Relaxed point defects in Ag2HgGeSe3S (Cm)

Each is one defect in a periodic cell, named by the atoms that it adds and removes. Nearby atoms may have rearranged, and its site needn't be the most stable one. Unless it was free, the lattice is the bulk crystal's, which may come from another functional.

One interstitial Ni atom (Ag12Ge6Hg6NiS6Se18, charge +4), loosely relaxed in r2SCAN+rVV10:
49
Lattice="4.0566 -8.2176 -5.9026 4.1651 -8.2176 5.9157 -8.2217 -8.2176 -0.0131" pbc="T T T"
S 3.604 -8.254 -4.572
S -0.088 -12.464 -4.348
Ge -1.946 -12.288 -3.116
Hg -1.489 -16.387 -3.038
Hg 2.218 -12.305 -3.009
Ge 2.073 -8.239 -2.892
Se -2.333 -18.562 -1.766
Se -2.353 -14.248 -1.794
Se 1.955 -14.567 -1.59
Se -1.823 -10.456 -1.596
Se -6.172 -10.058 -1.565
Se 2.086 -6.296 -1.575
Se -2.021 -6.046 -1.561
Se 2.02 -18.279 -1.541
Se 2.057 -10.136 -1.486
Se 6.185 -14.035 -1.274
Ag -0.271 -18.175 -0.282
Ag -0.323 -14.6 -0.264
Ag -4.04 -10.641 -0.172
Ni 6.223 -15.977 -0.094
Ag -0.087 -2.039 -0.091
Ag 0.033 -6.448 -0.012
Ag -4.198 -6.128 -0.033
Ag 4.017 -18.753 0.075
Ag 3.918 -14.364 0.065
Ag -4.18 -14.119 0.13
Ag 0.171 -22.549 0.228
Ag 4.039 -10.484 0.175
Ag 0.108 -10.169 0.25
Se -3.594 -8.353 1.211
Se 0.347 -20.26 1.324
Se 0.343 -12.519 1.284
Se 0.282 -4.192 1.313
Se 4.479 -16.535 1.355
Se -3.937 -16.41 1.373
S -0.286 -16.406 1.463
S 4.078 -12.432 1.608
S -4.121 -12.257 1.665
S 0.047 -8.2 1.677
Ge 2.19 -12.436 2.821
Ge -6.056 -12.272 2.768
Hg -1.803 -20.492 2.856
Ge -2.059 -16.422 2.857
Hg -1.655 -12.241 2.945
Ge -1.842 -8.213 2.866
Hg 1.588 -16.493 3.114
Hg 2.269 -8.21 3.075
Se -2.063 -14.523 4.292
Se 2.001 -10.577 4.318

One interstitial Ni atom (Ag12Ge6Hg6NiS6Se18), loosely relaxed in r2SCAN+rVV10:
49
Lattice="4.0566 -8.2176 -5.9026 4.1651 -8.2176 5.9157 -8.2217 -8.2176 -0.0131" pbc="T T T"
S -0.166 -12.096 -4.281
S -4.209 -16.121 -4.117
Ge -2.029 -12.389 -3.065
Hg 2.242 -12.334 -3.077
Hg -1.724 -8.466 -3.014
Ge -2.007 -20.558 -2.912
Ge 2.152 -8.248 -2.926
Hg -1.961 -16.575 -2.654
Se 5.996 -14.41 -1.843
Se 1.954 -14.56 -1.663
Se 2.051 -18.276 -1.569
Se -2.429 -10.57 -1.565
Se -2.206 -6.211 -1.611
Se -2.082 -14.186 -1.48
Se 2.105 -10.137 -1.486
Se 1.891 -6.396 -1.431
Se -2.22 -18.792 -1.306
Ag -0.178 -23.193 -0.461
Ag 4.276 -18.547 -0.278
Ag -0.216 -10.129 -0.319
Ag 4.055 -14.29 -0.113
Ag -4.269 -13.958 -0.004
Ag -4.751 -10.478 -0.027
Ag -0.049 -18.431 0.086
Ag -0.014 -14.28 0.116
Ag -0.292 -5.914 0.126
Ag 0.505 -1.37 0.108
Ag -4.11 -5.901 0.256
Ag 3.881 -10.23 0.486
Se 0.396 -20.771 1.205
S -0.529 -8.161 1.273
Se 4.544 -16.475 1.393
Se -4.08 -8.263 1.418
Se 0.395 -3.796 1.388
S 0.182 -16.371 1.451
Se -3.647 -16.194 1.54
Se 0.38 -12.097 1.475
S 4.005 -12.482 1.552
S -4.214 -12.188 1.717
Hg 1.611 -8.679 2.426
Hg -1.786 -20.961 2.628
Ge -1.623 -16.299 2.739
Ge -2.159 -8.238 2.817
Hg -1.821 -12.361 2.934
Ge 2.243 -12.512 2.955
Ni 3.777 -9.393 3.236
Se -2.201 -18.363 3.844
Se -1.862 -14.581 4.388
Se 2.555 -10.817 4.586

One interstitial Ni atom (Ag12Ge6Hg6NiS6Se18, charge +1, atomic moments summing to 0.9 μB), loosely relaxed in r2SCAN+rVV10:
49
Lattice="4.0566 -8.2176 -5.9026 4.1651 -8.2176 5.9157 -8.2217 -8.2176 -0.0131" pbc="T T T"
S 3.932 -8.195 -4.262
S -0.126 -12.353 -4.247
Hg -1.977 -16.268 -2.97
Ge -1.978 -12.283 -3.005
Ge 2.091 -8.172 -3.01
Hg 2.262 -12.154 -2.936
Hg -1.796 -8.199 -2.928
Se 2.151 -18.21 -1.73
Se -2.059 -18.568 -1.558
Se 1.755 -14.457 -1.635
Se -6.303 -10.104 -1.641
Se 1.966 -6.254 -1.635
Se -2.278 -14.114 -1.509
Se 6.018 -14.066 -1.497
Se -2.13 -10.428 -1.53
Se 1.918 -9.986 -1.481
Se -2.129 -5.993 -1.501
Ag 3.789 -14.356 -0.081
Ag 3.991 -10.634 -0.069
Ag -4.313 -10.522 -0.068
Ag -4.351 -5.886 -0.068
Ag -0.159 -22.822 -0.011
Ag 4.146 -18.758 0.035
Ag 0.044 -18.32 -0.048
Ag -0.295 -14.706 0.019
Ag -0.022 -6.386 0.02
Ag -4.407 -14.311 0.137
Ag -0.048 -1.895 0.138
Ag -0.184 -10.09 0.181
Se -4.032 -8.207 1.231
Se 0.406 -20.556 1.306
Se -3.674 -16.568 1.264
Se 0.385 -12.421 1.297
Se 4.431 -16.47 1.36
Se 0.322 -4.144 1.413
S 4.046 -12.474 1.555
S -4.222 -12.33 1.597
S 0.003 -16.49 1.651
S -0.255 -8.179 1.734
Hg -1.765 -20.476 2.766
Ge -1.865 -16.442 2.845
Ge 2.221 -12.453 2.826
Hg -1.812 -12.331 2.764
Ge -2.239 -8.053 2.758
Ge -6.028 -12.217 2.896
Hg 2.628 -7.918 2.964
Ni 0.409 -9.413 3.445
Se -2.15 -14.533 4.236
Se 2.209 -10.513 4.27

One interstitial Ni atom (Ag12Ge6Hg6NiS6Se18, charge +3, atomic moments summing to 1 μB), loosely relaxed in r2SCAN+rVV10:
49
Lattice="4.0566 -8.2176 -5.9026 4.1651 -8.2176 5.9157 -8.2217 -8.2176 -0.0131" pbc="T T T"
S 3.93 -8.218 -4.274
S -0.112 -12.335 -4.249
Ge -1.977 -12.292 -3.014
Ge 2.08 -8.199 -3.034
Hg -1.996 -16.322 -2.933
Hg 2.309 -12.185 -2.925
Hg -1.799 -8.218 -2.899
Se 2.105 -18.247 -1.744
Se -6.288 -10.122 -1.657
Se 1.772 -14.475 -1.646
Se 1.938 -6.299 -1.629
Se -2.037 -18.618 -1.55
Se -2.251 -14.131 -1.521
Se 6.016 -14.105 -1.5
Se -2.154 -10.443 -1.517
Se 1.931 -10.014 -1.499
Se -2.109 -5.984 -1.507
Ag 3.786 -14.325 -0.058
Ag 4.007 -10.604 -0.056
Ag -4.333 -5.833 -0.076
Ag -0.156 -22.814 0.026
Ag 0.029 -18.315 0.009
Ag -0.26 -14.628 0.044
Ag -4.328 -10.484 -0.017
Ag 4.12 -18.726 0.067
Ag -4.389 -14.279 0.091
Ag -0.161 -10.026 0.127
Ag -0.018 -6.37 0.087
Ag -0.036 -1.875 0.083
Se -3.675 -16.547 1.222
Se -4.084 -8.159 1.202
Se 0.395 -20.555 1.297
Se 4.397 -16.458 1.335
Se 0.365 -12.356 1.284
Se 0.328 -4.121 1.382
S 4.063 -12.457 1.545
S 0.013 -16.452 1.631
S -4.202 -12.334 1.578
S -0.278 -8.187 1.757
Hg -1.737 -20.527 2.813
Ge -1.862 -16.454 2.817
Ge 2.228 -12.469 2.79
Hg -1.81 -12.411 2.769
Ge -2.303 -8.077 2.75
Ge -6.012 -12.251 2.873
Hg 2.719 -7.912 2.993
Ni 0.325 -9.371 3.518
Se 2.18 -10.519 4.25
Se -2.146 -14.574 4.256

One interstitial Co atom (Ag12CoGe6Hg6S6Se18, charge +3, atomic moments summing to 2 μB), loosely relaxed in r2SCAN+rVV10:
49
Lattice="4.0566 -8.2176 -5.9026 4.1651 -8.2176 5.9157 -8.2217 -8.2176 -0.0131" pbc="T T T"
S -0.015 -12.277 -4.272
S 4.059 -8.212 -4.221
Ge -1.881 -12.315 -3.071
Hg -1.701 -8.271 -3.068
Ge 2.167 -8.252 -3.052
Hg -5.482 -12.673 -2.955
Hg 2.368 -12.352 -2.951
Hg -1.752 -16.404 -2.9
Se -6.162 -10.142 -1.788
Se -2.242 -10.433 -1.658
Se -2.137 -18.654 -1.564
Se 2.042 -18.32 -1.577
Se 2.059 -14.582 -1.56
Se -2.177 -14.156 -1.578
Se 1.922 -10.102 -1.58
Se -2.274 -6.091 -1.607
Se 6.15 -14.096 -1.514
Se 1.866 -6.415 -1.53
Ag -0.132 -14.599 -0.098
Ag -0.248 -10.121 -0.068
Ag -0.068 -22.896 -0.001
Ag -0.111 -18.297 -0.007
Ag -4.337 -14.26 0.022
Ag 4.067 -13.969 0.048
Ag 3.931 -10.593 -0.029
Ag -0.314 -6.235 0.042
Ag -0.001 -1.785 0.007
Ag 3.96 -18.572 0.126
Ag -4.271 -10.477 0.064
Ag -4.275 -5.955 0.115
Se 0.517 -20.553 1.201
Se 4.53 -16.307 1.278
Se 0.226 -12.356 1.251
Se -3.778 -8.23 1.345
Se 0.365 -4.062 1.311
Se -3.784 -16.524 1.434
S 0.034 -16.407 1.54
S -0.141 -8.226 1.486
S -4.179 -12.381 1.597
S 3.955 -12.283 1.849
Ge -1.774 -16.337 2.806
Ge -6.021 -12.272 2.838
Ge 1.949 -12.443 2.876
Hg -1.835 -12.311 2.897
Co 4.121 -10.258 2.9
Ge -1.919 -8.226 2.866
Hg 1.964 -8.011 2.909
Se -2.037 -14.547 4.32
Se 2.06 -10.448 4.269

One interstitial Co atom (Ag12CoGe6Hg6S6Se18, charge +1, atomic moments summing to 1.9 μB), loosely relaxed in r2SCAN+rVV10:
49
Lattice="4.0566 -8.2176 -5.9026 4.1651 -8.2176 5.9157 -8.2217 -8.2176 -0.0131" pbc="T T T"
S -0.11 -12.208 -4.318
S 4.027 -8.144 -4.149
Hg -1.809 -8.448 -3.191
Ge -1.962 -12.394 -3.076
Hg -5.66 -12.654 -3.036
Hg 2.237 -12.428 -3.049
Ge 2.12 -8.226 -3.003
Hg -1.856 -16.48 -2.751
Se -6.201 -10.168 -1.911
Se 6.108 -14.282 -1.685
Se -2.389 -10.515 -1.677
Se -2.219 -6.223 -1.66
Se 2.008 -18.329 -1.624
Se 1.841 -10.148 -1.639
Se -2.102 -18.786 -1.495
Se 2.246 -14.585 -1.532
Se -2.097 -14.177 -1.498
Se 1.951 -6.41 -1.462
Ag -0.071 -23.181 -0.259
Ag -0.341 -10.093 -0.186
Ag 0.088 -14.379 -0.119
Ag 3.847 -10.68 -0.134
Ag -0.276 -6.04 -0.008
Ag -4.189 -5.874 0.028
Ag 0.131 -1.641 -0.014
Ag -0.042 -18.483 0.097
Ag -4.239 -14.388 0.14
Ag 4.288 -13.646 0.09
Ag -4.514 -10.285 0.111
Ag 3.844 -18.348 0.201
Se 0.464 -20.787 1.194
Se -3.649 -16.634 1.325
Se 4.515 -16.119 1.328
Se 0.285 -12.222 1.345
Se 0.351 -3.944 1.339
S 0.087 -16.381 1.375
S -0.301 -8.165 1.374
Se -3.896 -8.119 1.428
S -4.219 -12.313 1.513
S 3.976 -12.036 1.959
Ge -1.709 -16.397 2.672
Hg 1.819 -8.334 2.677
Hg -1.925 -12.366 2.794
Ge -6.016 -12.348 2.835
Ge -1.997 -8.208 2.873
Ge 2.006 -12.478 2.97
Co 3.771 -9.915 3.193
Se -1.962 -14.619 4.235
Se 2.005 -10.66 4.529

One interstitial Co atom (Ag12CoGe6Hg6S6Se18, charge -1, atomic moments summing to 1.9 μB), loosely relaxed in r2SCAN+rVV10:
49
Lattice="4.0566 -8.2176 -5.9026 4.1651 -8.2176 5.9157 -8.2217 -8.2176 -0.0131" pbc="T T T"
S -4.157 -16.381 -4.434
S -0.167 -12.454 -4.17
Ge 2.219 -8.159 -3.188
Ge -2.078 -12.336 -2.966
Hg -1.64 -7.953 -2.85
Ge -2.008 -20.408 -2.849
Hg -2.143 -16.232 -2.709
Hg 1.993 -12.048 -2.691
Se 1.678 -6.337 -1.772
Se 2.11 -18.295 -1.692
Se 2.048 -14.608 -1.748
Se -2.013 -10.417 -1.587
Se -6.011 -10.094 -1.563
Se -1.851 -18.543 -1.409
Se 5.942 -14.058 -1.411
Se -1.866 -5.767 -1.42
Se -2.335 -14.051 -1.293
Se 2.484 -9.717 -1.331
Ag -0.063 -23.009 -0.447
Ag 0.278 -10.723 -0.355
Ag -0.135 -1.647 -0.383
Ag -0.081 -14.865 -0.264
Ag 4.199 -19.186 -0.227
Co 1.09 -8.122 -0.078
Ag -4.009 -6.07 0.028
Ag -4.784 -14.444 0.096
Ag -3.988 -10.563 0.12
Ag 0.244 -18.41 0.225
Ag 3.812 -14.703 0.178
Ag 4.527 -10.521 0.427
S -0.948 -8.333 0.735
Ag -0.233 -5.929 0.825
Se 0.341 -20.769 1.336
Se 4.495 -16.876 1.386
Se -3.392 -16.387 1.401
Se 0.315 -12.598 1.371
S 3.921 -12.566 1.517
Se -4.216 -8.279 1.459
S -4.326 -12.489 1.634
Se 0.246 -3.622 1.646
S 0.305 -16.409 1.679
Hg 1.986 -7.6 2.276
Hg -1.931 -20.345 2.686
Hg -1.962 -12.294 2.747
Ge -2.15 -8.267 2.65
Ge -1.605 -16.427 2.861
Ge 2.146 -12.241 2.872
Se 2.006 -10.194 4.001
Se -1.841 -14.528 4.287

One interstitial Co atom (Ag12CoGe6Hg6S6Se18, atomic moments summing to 1.1 μB), loosely relaxed in r2SCAN+rVV10:
49
Lattice="4.0566 -8.2176 -5.9026 4.1651 -8.2176 5.9157 -8.2217 -8.2176 -0.0131" pbc="T T T"
S -0.171 -12.084 -4.357
S -4.238 -16.217 -4.175
Hg 2.182 -12.527 -3.18
Hg -5.753 -12.783 -3.085
Ge -1.988 -12.418 -3.083
Hg -1.743 -8.548 -3.11
Ge 2.099 -8.257 -2.994
Hg -2.044 -16.593 -2.648
Se 5.933 -14.431 -1.852
Se 1.88 -10.215 -1.683
Se 2.046 -18.321 -1.627
Se 2.246 -14.61 -1.582
Se -2.416 -10.586 -1.611
Se -2.195 -6.303 -1.581
Se -2.049 -14.194 -1.483
Se 1.935 -6.485 -1.388
Se -2.133 -18.849 -1.346
Ag -0.238 -23.125 -0.418
Ag -0.273 -10.149 -0.201
Ag 4.128 -18.246 -0.085
Ag 0.146 -14.32 -0.082
Ag 0.361 -1.404 -0.07
Ag 3.765 -10.519 0.03
Ag 0.023 -18.433 0.098
Ag -4.215 -14.22 0.102
Ag 4.572 -13.499 0.105
Ag -4.671 -10.329 0.077
Ag -4.129 -5.873 0.147
Ag -0.261 -5.852 0.085
Se 0.427 -20.784 1.197
S -0.554 -8.114 1.262
Se -3.542 -16.471 1.351
S 0.202 -16.346 1.411
Se 4.49 -16.108 1.365
Se 0.38 -3.761 1.381
Se 0.299 -12.205 1.468
Se -4.103 -8.162 1.49
S -4.237 -12.254 1.611
S 3.987 -12.066 2.008
Hg 1.642 -8.909 2.209
Ge -1.609 -16.357 2.689
Ge -2.14 -8.221 2.839
Ge -6.056 -12.387 2.923
Hg -1.935 -12.425 2.886
Co 3.807 -9.786 2.971
Ge 2.045 -12.533 3.092
Se -2.082 -18.41 3.883
Se -1.926 -14.646 4.34
Se 2.316 -10.788 4.671

One interstitial Co atom (Ag12CoGe6Hg6S6Se18, charge +2, atomic moments summing to 2.7 μB), loosely relaxed in r2SCAN+rVV10:
49
Lattice="4.0566 -8.2176 -5.9026 4.1651 -8.2176 5.9157 -8.2217 -8.2176 -0.0131" pbc="T T T"
S -0.054 -12.241 -4.303
S 4.03 -8.228 -4.216
Ge -1.905 -12.321 -3.079
Hg -1.743 -8.289 -3.122
Hg -5.5 -12.725 -2.973
Hg 2.338 -12.357 -3.023
Ge 2.147 -8.257 -3.037
Hg -1.796 -16.421 -2.922
Se -6.196 -10.154 -1.816
Se -2.291 -10.436 -1.68
Se -2.174 -18.671 -1.571
Se 2.02 -18.327 -1.581
Se 2.039 -14.569 -1.587
Se -2.134 -14.163 -1.579
Se 1.894 -10.122 -1.593
Se -2.307 -6.115 -1.612
Se 6.121 -14.127 -1.543
Se 1.858 -6.433 -1.495
Ag -0.087 -22.958 -0.053
Ag -0.097 -14.564 -0.059
Ag -0.299 -10.097 -0.118
Ag -0.14 -18.345 -0.031
Ag -4.294 -14.213 -0.032
Ag 4.024 -13.843 -0.014
Ag 3.891 -10.685 -0.046
Ag -4.32 -10.481 0.047
Ag -0.35 -6.217 0.039
Ag -0.06 -1.768 -0.044
Ag -4.3 -5.961 0.125
Ag 3.903 -18.467 0.167
Se 0.503 -20.598 1.198
Se 4.53 -16.216 1.291
Se 0.257 -12.315 1.267
Se 0.376 -4.048 1.295
Se -3.788 -16.535 1.399
Se -3.791 -8.241 1.351
S 0.001 -16.439 1.516
S -0.169 -8.227 1.476
S -4.184 -12.378 1.601
S 3.961 -12.282 1.908
Ge -1.789 -16.348 2.798
Ge -6.029 -12.287 2.838
Hg 1.985 -8.01 2.816
Ge 1.937 -12.448 2.911
Hg -1.83 -12.311 2.874
Co 4.06 -10.221 2.913
Ge -1.936 -8.234 2.868
Se -2.047 -14.552 4.301
Se 2.004 -10.443 4.279
